Relaxed structures from a DFT study of these cases:
- bis(ethylcyclopentadienyl)ruthenium adsorbed on a full inhibitor layer of bis(dimethylamino)dimethylsilane (bound by SiMe2(NMe2)2 → SiC4H12N* + C2H6N*; 1.1 per nm²), less one molecule per cell, on bare TiN(100)
- the reaction Ru(EtCp)2 → C14H17Ru* + H* (by C-H scission, on the surface's metal atoms; Ru(EtCp)2 = bis(ethylcyclopentadienyl)ruthenium) at a full inhibitor layer of bis(dimethylamino)dimethylsilane (bound by SiMe2(NMe2)2 → SiC4H12N* + C2H6N*; 1.1 per nm²), less one molecule per cell, on bare TiN(100)
- the reaction [C2H6N]* + Ru(EtCp)2 → EtCp* + [C2H6N]Ru(EtCp) (Ru(EtCp)2 = bis(ethylcyclopentadienyl)ruthenium) at a full inhibitor layer of bis(dimethylamino)dimethylsilane (bound by SiMe2(NMe2)2 → SiC4H12N* + C2H6N*; 1.1 per nm²), less one molecule per cell, on bare TiN(100)
- the reaction [C2H6N]* + Ru(EtCp)2 → EtCp* + [C2H6N]Ru(EtCp) (Ru(EtCp)2 = bis(ethylcyclopentadienyl)ruthenium) at a full inhibitor layer of bis(dimethylamino)dimethylsilane (bound by SiMe2(NMe2)2 → SiC4H12N* + C2H6N*; 1.1 per nm²) on bare TiN(100)
- bis(ethylcyclopentadienyl)ruthenium adsorbed on a full inhibitor layer of bis(dimethylamino)dimethylsilane (bound by SiMe2(NMe2)2 → SiC4H12N* + C2H6N*; 1.1 per nm²) on bare TiN(100)
- the reaction Ru(EtCp)2 → C14H17Ru* + H* (by C-H scission, on the surface's metal atoms; Ru(EtCp)2 = bis(ethylcyclopentadienyl)ruthenium) at a full inhibitor layer of bis(dimethylamino)dimethylsilane (bound by SiMe2(NMe2)2 → SiC4H12N* + C2H6N*; 1.1 per nm²) on bare TiN(100)

They can include metastable forms and reference structures, such as a clean host or a free molecule. Learned potentials proposed many of the starting structures, and made any amorphous part.

A slab (C26H54N84RuSi2Ti80), relaxed in r2SCAN+rVV10 with the first 80 atoms held:
247
Lattice="13.3585 0 0 0 13.3585 0 0 0 30" pbc="T T F"
N 0 0 6
N 6.679 0 6
Ti 4.676 0.668 6
Ti 11.355 0.668 6
N 2.672 1.336 6
N 9.351 1.336 6
Ti 0.668 2.004 6
Ti 7.347 2.004 6
N 5.343 2.672 6
N 12.023 2.672 6
Ti 3.34 3.34 6
Ti 10.019 3.34 6
N 1.336 4.008 6
N 8.015 4.008 6
Ti 6.011 4.676 6
Ti 12.691 4.676 6
N 4.008 5.343 6
N 10.687 5.343 6
Ti 2.004 6.011 6
Ti 8.683 6.011 6
N 0 6.679 6
N 6.679 6.679 6
Ti 4.676 7.347 6
Ti 11.355 7.347 6
N 2.672 8.015 6
N 9.351 8.015 6
Ti 0.668 8.683 6
Ti 7.347 8.683 6
N 5.343 9.351 6
N 12.023 9.351 6
Ti 3.34 10.019 6
Ti 10.019 10.019 6
N 1.336 10.687 6
N 8.015 10.687 6
Ti 6.011 11.355 6
Ti 12.691 11.355 6
N 4.008 12.023 6
N 10.687 12.023 6
Ti 2.004 12.691 6
Ti 8.683 12.691 6
Ti 0 0 8.112
Ti 6.679 0 8.112
N 4.676 0.668 8.112
N 11.355 0.668 8.112
Ti 2.672 1.336 8.112
Ti 9.351 1.336 8.112
N 0.668 2.004 8.112
N 7.347 2.004 8.112
Ti 5.343 2.672 8.112
Ti 12.023 2.672 8.112
N 3.34 3.34 8.112
N 10.019 3.34 8.112
Ti 1.336 4.008 8.112
Ti 8.015 4.008 8.112
N 6.011 4.676 8.112
N 12.691 4.676 8.112
Ti 4.008 5.343 8.112
Ti 10.687 5.343 8.112
N 2.004 6.011 8.112
N 8.683 6.011 8.112
Ti 0 6.679 8.112
Ti 6.679 6.679 8.112
N 4.676 7.347 8.112
N 11.355 7.347 8.112
Ti 2.672 8.015 8.112
Ti 9.351 8.015 8.112
N 0.668 8.683 8.112
N 7.347 8.683 8.112
Ti 5.343 9.351 8.112
Ti 12.023 9.351 8.112
N 3.34 10.019 8.112
N 10.019 10.019 8.112
Ti 1.336 10.687 8.112
Ti 8.015 10.687 8.112
N 6.011 11.355 8.112
N 12.691 11.355 8.112
Ti 4.008 12.023 8.112
Ti 10.687 12.023 8.112
N 2.004 12.691 8.112
N 8.683 12.691 8.112
Ti 4.694 0.664 10.238
Ti 11.391 0.659 10.208
N 2.677 1.333 10.24
N 9.361 1.338 10.236
Ti 0.66 1.976 10.217
Ti 7.327 1.991 10.23
N 5.341 2.669 10.229
N 12.024 2.673 10.237
Ti 3.347 3.325 10.225
Ti 10.024 3.355 10.228
N 1.332 4.002 10.242
N 8.013 4.008 10.23
Ti 6.005 4.667 10.221
Ti 12.671 4.694 10.24
N 4.006 5.35 10.234
N 10.686 5.344 10.238
Ti 1.999 6.017 10.224
Ti 8.711 6.018 10.228
N -0.001 6.68 10.235
N 6.679 6.678 10.236
Ti 11.353 7.333 10.226
Ti 4.678 7.374 10.199
N 2.67 8.019 10.231
N 9.342 8.019 10.233
Ti 0.657 8.675 10.222
Ti 7.315 8.697 10.224
N 12.025 9.358 10.236
Ti 3.376 10.012 10.221
Ti 10.025 10.008 10.219
N 1.344 10.684 10.235
N 8.018 10.687 10.233
Ti 6.009 11.35 10.226
Ti 12.701 11.386 10.207
N 4.004 12.025 10.241
N 10.683 12.026 10.237
Ti 1.981 12.705 10.214
Ti 8.664 12.699 10.223
N 6.679 13.352 10.234
N 0.003 0.001 10.253
N 5.343 9.354 10.255
Ti 2.582 1.363 12.227
Ti 9.366 1.365 12.219
Ti 12.05 2.656 12.227
Ti 5.366 2.77 12.239
Ti 1.344 4.014 12.226
Ti 8.012 4.008 12.213
Ti 3.979 5.351 12.218
Ti 0.098 6.657 12.24
Ti 6.666 6.657 12.22
Ti 2.681 8.037 12.224
Ti 9.265 8.058 12.22
Ti 12.048 9.439 12.214
Ti 1.328 10.688 12.213
Ti 8.017 10.683 12.22
Ti 3.98 11.934 12.224
Ti 10.667 12.035 12.222
Ti 10.638 5.231 12.314
N 4.668 7.325 12.319
N 6.011 11.359 12.344
N 2.02 12.682 12.343
Ti 6.807 13.33 12.299
N 11.35 0.67 12.351
N 0.668 2.013 12.374
N 7.348 2.01 12.366
N 3.334 3.337 12.389
N 10.018 3.319 12.404
N 6.007 4.689 12.396
N 12.697 4.68 12.382
N 2.013 6.019 12.399
N 8.675 6.021 12.364
N 0.664 8.692 12.38
N 7.345 8.68 12.39
N 3.331 10.022 12.359
N 10.022 10.022 12.38
N 12.684 11.345 12.358
N 8.711 12.69 12.389
Ti 5.355 9.333 12.517
Ti 0.001 13.33 12.522
N 4.666 0.665 12.655
N 11.352 7.374 12.665
Si 4.977 0.666 14.359
Si 11.292 7.134 14.375
N 5.18 9.167 14.522
N 0.025 13.274 14.517
N 6.634 0.031 14.629
H 5.548 3.172 14.58
H 3.084 9.075 14.626
N 10.658 5.479 14.659
H 0.416 6.644 14.749
H 7.585 1.914 14.814
H 12.708 1.863 14.841
H 8.625 6.054 14.834
H 9.13 8.367 14.847
H 1.013 11.439 14.754
H 12.552 4.559 14.902
H 6.03 11.36 14.851
H 8.636 0.507 15.048
H 7.225 9.225 14.963
H 7.768 11.669 15.039
H 3.767 11.901 14.952
C 4.969 2.389 15.093
H 8.949 4.335 15.092
H 3.91 7.551 15.064
H 13.329 8.304 15.138
C 3.972 8.66 15.118
C 7.635 0.915 15.239
H 3.953 2.763 15.207
H 11.153 3.508 15.182
C 12.978 7.269 15.176
C 10.149 8.333 15.25
H 10.543 9.351 15.195
C 0.241 12.052 15.24
C 6.763 12.062 15.245
H 2.741 13.321 15.168
C 12.646 0.869 15.298
C 11.55 4.52 15.322
H 3.151 4.994 15.306
C 9.329 5.35 15.269
H 6.463 7.665 15.322
C 6.305 8.768 15.326
H 12.691 11.421 15.314
C 3.764 12.947 15.288
H 11.57 0.619 15.394
H 1.746 2.687 15.591
C 2.381 4.8 16.04
H 5.406 2.323 16.093
C 1.646 3.582 16.19
H 12.908 6.967 16.224
H 3.898 8.923 16.187
H 7.503 0.974 16.329
H 13.049 0.956 16.321
H 10.055 8.054 16.305
H 6.653 12.124 16.337
H 0.591 12.241 16.269
H 11.61 4.712 16.402
H 9.374 5.505 16.356
H 6.174 9.053 16.383
H 4.004 12.925 16.356
C 1.915 5.719 17.029
H 2.26 6.735 17.162
C 0.731 3.756 17.274
H 4.799 6.612 17.481
H 0.035 3.011 17.63
H 5.652 3.78 17.711
C 0.887 5.081 17.798
Ru 2.755 3.995 18.037
H 6.395 6.042 17.967
H 4.263 1.487 18.077
C 5.519 6.602 18.302
C 4.868 3.619 18.435
H 12.618 6.292 18.428
H 5.839 7.628 18.489
C 4.133 2.408 18.626
C 0.079 5.719 18.884
H 12.143 4.053 19.403
C 4.384 4.598 19.361
H 0.705 6.453 19.401
C 4.907 5.986 19.554
C 3.191 2.628 19.676
C 12.853 4.729 19.884
H 4.092 6.618 19.92
H 2.487 1.904 20.059
C 3.347 3.974 20.127
H 0.285 4.121 20.327
H 5.659 5.968 20.354
H 12.323 5.249 20.683
H 2.781 4.453 20.914

A slab (C26H54N84RuSi2Ti80), relaxed in r2SCAN+rVV10 with the first 80 atoms held:
247
Lattice="13.3585 0 0 0 13.3585 0 0 0 30" pbc="T T F"
N 0 0 6
N 6.679 0 6
Ti 4.676 0.668 6
Ti 11.355 0.668 6
N 2.672 1.336 6
N 9.351 1.336 6
Ti 0.668 2.004 6
Ti 7.347 2.004 6
N 5.343 2.672 6
N 12.023 2.672 6
Ti 3.34 3.34 6
Ti 10.019 3.34 6
N 1.336 4.008 6
N 8.015 4.008 6
Ti 6.011 4.676 6
Ti 12.691 4.676 6
N 4.008 5.343 6
N 10.687 5.343 6
Ti 2.004 6.011 6
Ti 8.683 6.011 6
N 0 6.679 6
N 6.679 6.679 6
Ti 4.676 7.347 6
Ti 11.355 7.347 6
N 2.672 8.015 6
N 9.351 8.015 6
Ti 0.668 8.683 6
Ti 7.347 8.683 6
N 5.343 9.351 6
N 12.023 9.351 6
Ti 3.34 10.019 6
Ti 10.019 10.019 6
N 1.336 10.687 6
N 8.015 10.687 6
Ti 6.011 11.355 6
Ti 12.691 11.355 6
N 4.008 12.023 6
N 10.687 12.023 6
Ti 2.004 12.691 6
Ti 8.683 12.691 6
Ti 0 0 8.112
Ti 6.679 0 8.112
N 4.676 0.668 8.112
N 11.355 0.668 8.112
Ti 2.672 1.336 8.112
Ti 9.351 1.336 8.112
N 0.668 2.004 8.112
N 7.347 2.004 8.112
Ti 5.343 2.672 8.112
Ti 12.023 2.672 8.112
N 3.34 3.34 8.112
N 10.019 3.34 8.112
Ti 1.336 4.008 8.112
Ti 8.015 4.008 8.112
N 6.011 4.676 8.112
N 12.691 4.676 8.112
Ti 4.008 5.343 8.112
Ti 10.687 5.343 8.112
N 2.004 6.011 8.112
N 8.683 6.011 8.112
Ti 0 6.679 8.112
Ti 6.679 6.679 8.112
N 4.676 7.347 8.112
N 11.355 7.347 8.112
Ti 2.672 8.015 8.112
Ti 9.351 8.015 8.112
N 0.668 8.683 8.112
N 7.347 8.683 8.112
Ti 5.343 9.351 8.112
Ti 12.023 9.351 8.112
N 3.34 10.019 8.112
N 10.019 10.019 8.112
Ti 1.336 10.687 8.112
Ti 8.015 10.687 8.112
N 6.011 11.355 8.112
N 12.691 11.355 8.112
Ti 4.008 12.023 8.112
Ti 10.687 12.023 8.112
N 2.004 12.691 8.112
N 8.683 12.691 8.112
Ti 4.692 0.659 10.234
Ti 11.387 0.659 10.207
N 2.677 1.332 10.238
N 9.36 1.338 10.237
Ti 0.658 1.973 10.216
Ti 7.33 1.991 10.228
N 5.341 2.668 10.237
N 12.023 2.673 10.236
Ti 3.344 3.326 10.22
Ti 10.023 3.357 10.229
N 1.331 4.001 10.239
N 8.013 4.008 10.232
Ti 6.007 4.671 10.22
Ti 12.671 4.696 10.24
N 4.006 5.349 10.236
N 10.687 5.345 10.24
Ti 1.999 6.017 10.224
Ti 8.712 6.016 10.229
N -0.001 6.679 10.233
N 6.68 6.679 10.237
Ti 11.355 7.333 10.213
Ti 4.678 7.371 10.199
N 2.671 8.019 10.23
N 9.344 8.019 10.237
Ti 0.656 8.673 10.223
Ti 7.316 8.697 10.224
N 12.025 9.358 10.238
Ti 3.379 10.014 10.222
Ti 10.026 10.009 10.219
N 1.343 10.683 10.234
N 8.018 10.687 10.234
Ti 6.008 11.353 10.228
Ti 12.7 11.386 10.208
N 4.003 12.024 10.236
N 10.682 12.026 10.237
Ti 1.983 12.704 10.214
Ti 8.663 12.7 10.226
N 6.678 13.354 10.238
N 0.001 0 10.253
N 5.345 9.354 10.254
Ti 2.583 1.366 12.225
Ti 9.363 1.366 12.221
Ti 12.049 2.655 12.225
Ti 5.36 2.765 12.235
Ti 1.344 4.012 12.218
Ti 8.009 4.008 12.218
Ti 3.98 5.349 12.223
Ti 0.101 6.656 12.239
Ti 6.667 6.656 12.221
Ti 2.682 8.036 12.223
Ti 9.27 8.056 12.222
Ti 12.045 9.437 12.218
Ti 1.327 10.685 12.209
Ti 8.018 10.685 12.222
Ti 3.979 11.93 12.228
Ti 10.666 12.035 12.224
N 11.347 0.672 12.346
Ti 10.64 5.233 12.316
N 4.669 7.325 12.321
N 6.012 11.363 12.34
N 2.015 12.681 12.335
Ti 6.804 13.34 12.307
N 0.668 2.011 12.371
N 7.345 2.012 12.37
N 3.335 3.336 12.385
N 10.019 3.322 12.404
N 6.005 4.684 12.404
N 12.698 4.679 12.382
N 2.014 6.017 12.398
N 8.677 6.021 12.364
N 0.666 8.691 12.382
N 7.35 8.679 12.389
N 3.331 10.019 12.353
N 10.021 10.021 12.385
N 12.683 11.346 12.363
N 8.708 12.694 12.392
Ti 5.361 9.332 12.505
Ti -0.001 13.328 12.53
N 4.658 0.67 12.66
N 11.359 7.379 12.695
Si 4.888 0.491 14.372
Si 11.374 7.103 14.399
N 5.195 9.193 14.509
N 13.357 13.304 14.52
N 6.598 0.018 14.633
H 3.101 9.274 14.645
N 10.685 5.47 14.665
H 0.499 6.493 14.651
H 3.913 11.509 14.678
H 12.889 1.962 14.771
H 8.688 6.157 14.847
H 6.19 11.302 14.834
H 0.744 11.361 14.799
H 7.309 1.999 14.881
H 5.095 2.959 14.899
H 12.525 4.454 14.885
H 7.245 9.115 14.929
H 8.906 4.415 15.031
H 3.795 7.67 14.996
H 9.315 8.427 15.018
H 7.896 11.772 15.031
H 2.75 12.807 15.044
H 8.528 0.727 15.081
C 13.101 7.122 15.142
C 3.955 8.764 15.103
C 3.801 12.515 15.109
H 3.495 2.324 15.232
H 11.078 3.469 15.153
H 0.136 8.141 15.154
C 6.857 12.062 15.238
C 7.481 0.999 15.275
C 12.739 1.001 15.275
C 4.56 2.084 15.287
C 11.525 4.456 15.314
H 3.566 4.922 15.348
C 9.345 5.396 15.26
C 6.295 8.75 15.324
H 10.79 9.343 15.278
C 0.091 12.094 15.29
H 11.648 0.859 15.406
H 6.371 7.641 15.383
C 10.352 8.344 15.359
H 12.47 11.596 15.433
H 6.547 5.133 15.822
H 2.263 5.852 16.094
H 13.047 6.763 16.176
H 3.917 8.981 16.185
H 4.065 12.396 16.166
H 13.174 1.093 16.284
H 4.839 2 16.342
C 3.075 5.15 16.299
H 6.737 12.101 16.33
H 0.508 12.278 16.293
H 7.33 1.012 16.361
H 11.593 4.623 16.398
H 9.376 5.499 16.352
H 10.323 8.069 16.419
H 6.2 9.105 16.364
H 2.642 4.221 16.677
C 6.373 4.655 16.777
H 4.446 6.693 16.891
H 8.162 3.326 17.035
C 4.065 5.753 17.296
C 7.221 3.696 17.412
C 5.22 4.858 17.603
H 8.055 7.924 17.556
H 3.549 6.002 18.229
H 5.274 8.343 18.234
C 7.955 7.397 18.494
C 6.596 3.294 18.631
H 9.853 6.209 18.62
C 5.365 4.009 18.746
Ru 7.017 5.442 18.701
H 6.8 10.229 18.859
C 8.904 6.486 19.052
C 5.672 8.418 19.25
H 6.981 2.57 19.332
C 6.848 7.508 19.397
H 5.154 10.521 19.433
C 6.028 9.876 19.545
H 4.655 3.923 19.554
H 4.876 8.082 19.92
C 8.39 6.027 20.302
C 7.129 6.658 20.513
H 6.409 9.989 20.562
H 8.881 5.341 20.975
H 6.491 6.531 21.375

A slab (C26H54N84RuSi2Ti80), relaxed in r2SCAN+rVV10 with the first 80 atoms held:
247
Lattice="13.3585 0 0 0 13.3585 0 0 0 30" pbc="T T F"
N 0 0 6
N 6.679 0 6
Ti 4.676 0.668 6
Ti 11.355 0.668 6
N 2.672 1.336 6
N 9.351 1.336 6
Ti 0.668 2.004 6
Ti 7.347 2.004 6
N 5.343 2.672 6
N 12.023 2.672 6
Ti 3.34 3.34 6
Ti 10.019 3.34 6
N 1.336 4.008 6
N 8.015 4.008 6
Ti 6.011 4.676 6
Ti 12.691 4.676 6
N 4.008 5.343 6
N 10.687 5.343 6
Ti 2.004 6.011 6
Ti 8.683 6.011 6
N 0 6.679 6
N 6.679 6.679 6
Ti 4.676 7.347 6
Ti 11.355 7.347 6
N 2.672 8.015 6
N 9.351 8.015 6
Ti 0.668 8.683 6
Ti 7.347 8.683 6
N 5.343 9.351 6
N 12.023 9.351 6
Ti 3.34 10.019 6
Ti 10.019 10.019 6
N 1.336 10.687 6
N 8.015 10.687 6
Ti 6.011 11.355 6
Ti 12.691 11.355 6
N 4.008 12.023 6
N 10.687 12.023 6
Ti 2.004 12.691 6
Ti 8.683 12.691 6
Ti 0 0 8.112
Ti 6.679 0 8.112
N 4.676 0.668 8.112
N 11.355 0.668 8.112
Ti 2.672 1.336 8.112
Ti 9.351 1.336 8.112
N 0.668 2.004 8.112
N 7.347 2.004 8.112
Ti 5.343 2.672 8.112
Ti 12.023 2.672 8.112
N 3.34 3.34 8.112
N 10.019 3.34 8.112
Ti 1.336 4.008 8.112
Ti 8.015 4.008 8.112
N 6.011 4.676 8.112
N 12.691 4.676 8.112
Ti 4.008 5.343 8.112
Ti 10.687 5.343 8.112
N 2.004 6.011 8.112
N 8.683 6.011 8.112
Ti 0 6.679 8.112
Ti 6.679 6.679 8.112
N 4.676 7.347 8.112
N 11.355 7.347 8.112
Ti 2.672 8.015 8.112
Ti 9.351 8.015 8.112
N 0.668 8.683 8.112
N 7.347 8.683 8.112
Ti 5.343 9.351 8.112
Ti 12.023 9.351 8.112
N 3.34 10.019 8.112
N 10.019 10.019 8.112
Ti 1.336 10.687 8.112
Ti 8.015 10.687 8.112
N 6.011 11.355 8.112
N 12.691 11.355 8.112
Ti 4.008 12.023 8.112
Ti 10.687 12.023 8.112
N 2.004 12.691 8.112
N 8.683 12.691 8.112
Ti 11.396 0.657 10.205
N 2.68 1.34 10.25
N 9.364 1.338 10.228
Ti 0.665 1.976 10.223
Ti 7.326 1.997 10.23
N 5.338 2.671 10.237
N 12.024 2.672 10.236
Ti 3.353 3.351 10.23
Ti 10.03 3.357 10.217
N 8.011 4.013 10.226
Ti 5.97 4.676 10.239
N 10.684 5.347 10.237
Ti 2.03 6.004 10.226
Ti 8.711 6.02 10.213
N 0 6.679 10.241
N 6.68 6.679 10.233
Ti 4.666 7.345 10.198
Ti 11.347 7.334 10.181
N 2.666 8.021 10.235
N 9.339 8.02 10.227
Ti 0.651 8.676 10.22
Ti 7.305 8.7 10.216
N 12.024 9.355 10.237
Ti 3.385 10.01 10.225
Ti 10.029 10.005 10.217
N 1.345 10.68 10.237
N 8.019 10.684 10.225
Ti 6.007 11.351 10.217
Ti 12.702 11.382 10.203
N 4.003 12.023 10.24
N 10.686 12.023 10.232
Ti 1.979 12.704 10.225
Ti 8.668 12.695 10.21
N 6.683 13.353 10.22
Ti 4.693 0.666 10.258
N 1.332 4.003 10.251
Ti 12.671 4.694 10.252
N 4.005 5.348 10.251
N 5.341 9.35 10.252
N 0.003 13.357 10.254
Ti 2.549 1.281 12.237
Ti 9.363 1.368 12.208
Ti 5.47 2.742 12.248
Ti 12.033 2.651 12.224
Ti 1.253 4.045 12.232
Ti 8.027 4.024 12.202
Ti 0.068 6.673 12.234
Ti 6.684 6.659 12.213
Ti 2.656 8.046 12.227
Ti 9.271 8.064 12.209
Ti 12.045 9.424 12.219
Ti 1.327 10.687 12.22
Ti 8.02 10.677 12.208
Ti 3.998 11.927 12.224
Ti 10.669 12.027 12.214
N 11.347 0.664 12.349
Ti 10.628 5.242 12.317
N 8.673 6.03 12.329
N 4.674 7.347 12.299
N 12.677 11.332 12.348
N 6.016 11.357 12.32
Ti 6.822 13.308 12.273
N 0.658 2.005 12.376
N 7.373 2.002 12.363
N 10.016 3.324 12.398
N 6.023 4.693 12.394
N 12.677 4.685 12.42
Ti 4.01 5.466 12.428
N 1.984 6.023 12.352
N 0.659 8.689 12.391
N 7.35 8.683 12.379
N 3.338 10.018 12.379
N 10.021 10.022 12.37
N 2.012 12.675 12.368
N 8.722 12.681 12.363
N 3.328 3.297 12.52
Ti 13.332 13.32 12.544
Ti 5.358 9.319 12.567
N 4.696 0.655 12.65
N 11.342 7.385 12.745
H 3.324 3.55 13.526
Si 5.103 0.64 14.344
Si 11.16 7.149 14.447
H 5.898 3.051 14.464
N 5.311 9.222 14.546
N 13.32 13.198 14.529
N 6.746 13.309 14.584
N 10.397 5.538 14.675
C 3.844 5.664 14.651
H 2.004 6.944 14.711
H 7.179 8.295 14.712
H 1.192 11.505 14.698
H 7.785 1.793 14.757
H 8.411 6.283 14.781
H 9.121 8.666 14.761
H 6.138 11.276 14.774
H 8.775 0.334 14.948
H 12.182 1.564 14.872
H 0.377 3.437 14.895
H 3.356 9.926 14.882
H 7.872 11.57 14.945
H 3.891 11.916 14.852
C 5.271 2.354 15.041
H 8.569 4.532 14.977
H 12.188 4.506 15
H 10.729 3.518 15.138
H 0.108 6.366 15.108
C 7.801 0.788 15.17
H 4.324 2.862 15.229
C 9.033 5.503 15.21
C 2.833 6.504 15.245
H 13.291 8.122 15.214
C 0.354 11.996 15.211
C 6.873 11.971 15.173
H 2.863 13.285 15.186
C 12.412 0.605 15.343
C 10.071 8.444 15.254
C 6.349 8.607 15.342
H 10.619 9.391 15.289
H 12.89 11.256 15.281
C 3.891 12.93 15.265
H 2.384 1.795 15.362
C 11.166 4.499 15.358
C 12.776 7.171 15.377
C 4.228 9.574 15.436
H 11.445 0.085 15.501
H 5.6 4.752 15.701
C 0.934 3.405 15.82
C 4.71 5.36 15.759
H 5.972 7.726 15.882
H 5.782 2.292 16.007
H 3.921 8.714 16.037
C 2.019 2.523 16.067
H 6.748 9.302 16.106
H 4.53 10.357 16.153
H 0.693 12.2 16.24
H 7.703 0.846 16.263
H 12.834 0.82 16.337
Ru 2.688 4.624 16.301
H 9.038 5.608 16.304
H 9.835 8.147 16.281
H 6.787 12.016 16.268
H 4.147 12.823 16.323
H 11.16 4.636 16.447
H 12.593 7.073 16.452
C 3.079 6.7 16.641
C 0.698 4.156 17.013
C 4.269 5.98 16.971
H 13.303 4.91 17.163
H 2.485 7.292 17.325
C 2.475 2.711 17.409
H 4.275 1.569 17.499
H 6.825 5.007 17.712
H 2.338 0.016 17.944
C 1.65 3.726 17.987
C 3.455 1.867 18.156
H 5.562 3.895 18.24
C 4.972 5.977 18.292
C 6.012 4.872 18.429
H 5.461 6.951 18.425
C 2.783 0.619 18.738
H 3.898 2.455 18.965
H 1.729 4.092 19.002
H 4.232 5.899 19.095
H 3.501 13.357 19.278
H 1.985 0.898 19.428
H 6.449 4.863 19.428
